Relaxed structures from a DFT study of these cases:
- solid Ge3NH9 (SMILES [GeH3][N]([GeH3])[GeH3]); molecular crystal, 2 formula units per primitive cell, hypothetical packing copied from the Si analogue
- gaseous Ge3NH9 (SMILES [GeH3][N]([GeH3])[GeH3]); 2 formula units per primitive cell, hypothetical packing copied from the Si analogue

They can include metastable forms, forms that only their symmetry keeps from distorting, and reference structures, such as a clean host or a free molecule. Many lattices were held, and may come from another functional.

The crystal (Ge3NH9), relaxed in rev-vdW-DF2 with the lattice free:
{"group": "P-1", "cell": {"a": 7.011, "b": 7.085, "c": 8.071, "alpha": 76.27, "beta": 81.73, "gamma": 60.38}, "sites": [["Ge", "2i", 0.0828, 0.7034, 0.2039], ["Ge", "2i", 0.2233, 0.1862, 0.2842], ["Ge", "2i", 0.2854, 0.4479, 0.7334], ["H", "2i", 0.1333, 0.0778, 0.7978], ["H", "2i", 0.1867, 0.0614, 0.46], ["H", "2i", 0.2067, 0.706, 0.0297], ["H", "2i", 0.2161, 0.0741, 0.144], ["H", "2i", 0.2324, 0.6683, 0.3439], ["H", "2i", 0.2954, 0.6666, 0.68], ["H", "2i", 0.3944, 0.3193, 0.9068], ["H", "2i", 0.4055, 0.3002, 0.5987], ["H", "2i", 0.4456, 0.1841, 0.2732], ["N", "2i", 0.0079, 0.4795, 0.2517]]}

A free molecule (3 Ge, 9 H and 1 N atoms), relaxed in rev-vdW-DF2:
13
pbc="F F F"
H 2.279 1.277 -0.993
H 2.607 -0.395 0.896
H 1.946 -1.183 -1.4
H 0.392 -1.198 2.489
H -1.936 -0.306 1.983
H -1.06 -2.331 0.771
H -2.295 1.594 -0.174
H -0.327 2.199 -1.668
H -1.654 0.104 -2.098
N 0.04 0.197 0.159
Ge 1.801 -0.043 -0.365
Ge -0.676 -0.974 1.407
Ge -1.118 1.058 -1.006

A free molecule (3 Ge, 9 H and 1 N atoms), relaxed in rev-vdW-DF2:
13
pbc="F F F"
H -0.313 -1.556 -2.294
H -1.365 -2.299 -0.132
H -2.382 -0.378 -1.401
H 2.526 1.155 0.258
H 2.147 -1.202 1.055
H 2.285 -0.745 -1.416
H -0.999 0.589 2.413
H 0.199 2.479 1.263
H -2.112 1.757 0.482
N 0.012 0.165 -0.188
Ge -1.065 -1.083 -1.039
Ge 1.83 -0.179 -0.06
Ge -0.763 1.297 1.059
